Relaxed crystal structures

CsVCl6 (F-43m), relaxed in r2SCAN:
{"group": "F-43m", "cell": {"a": 10.181}, "sites": [["Cs", "4a", 0, 0, 0], ["V", "4c", 0.25, 0.25, 0.25], ["Cl", "24g", 0.0272, 0.25, 0.25]]}

Li2VCl4 (Cmmm), relaxed in r2SCAN:
{"group": "Cmmm", "cell": {"a": 7.28, "b": 10.334, "c": 3.583}, "sites": [["V", "2a", 0, 0, 0], ["Li", "4f", 0.25, 0.25, 0.5], ["Cl", "4h", 0.2371, 0, 0.5], ["Cl", "4i", 0, 0.2402, 0]]}

V4AsCl5 (C2/m), relaxed in r2SCAN:
{"group": "C2/m", "cell": {"a": 15.693, "b": 3.689, "c": 7.232, "beta": 101.02}, "sites": [["As", "2a", 0, 0, 0], ["V", "4i", 0.4912, 0, 0.755], ["V", "4i", 0.1647, 0, 0.101], ["Cl", "2c", 0, 0, 0.5], ["Cl", "4i", 0.6688, 0, 0.858], ["Cl", "4i", 0.6683, 0, 0.3312]]}

V3TeCl4 (Cm), relaxed in r2SCAN:
{"group": "Cm", "cell": {"a": 12.638, "b": 3.731, "c": 8.84, "beta": 116.64}, "sites": [["V", "2a", 0.6, 0, 0.9], ["V", "2a", 0.4198, 0, 0.1213], ["V", "2a", 1.0142, 0, 0.516], ["Te", "2a", 0.2203, 0, 0.8165], ["Cl", "2a", 0.0196, 0, 0.0338], ["Cl", "2a", 0.8328, 0, 0.2239], ["Cl", "2a", 0.4287, 0, 0.6168], ["Cl", "2a", 0.5918, 0, 0.4031]]}

V3BrCl5 (Cm), relaxed in r2SCAN:
{"group": "Cm", "cell": {"a": 6.2, "b": 10.728, "c": 5.736, "beta": 88.59}, "sites": [["V", "2a", 0.99, 0, 0.993], ["V", "4b", 0.0032, 0.3298, 0.5028], ["Br", "2a", 0.3418, 0, 0.2385], ["Cl", "4b", 0.8341, 0.1693, 0.2519], ["Cl", "2a", 0.665, 0, 0.7386], ["Cl", "4b", 0.1673, 0.1693, 0.7499]]}
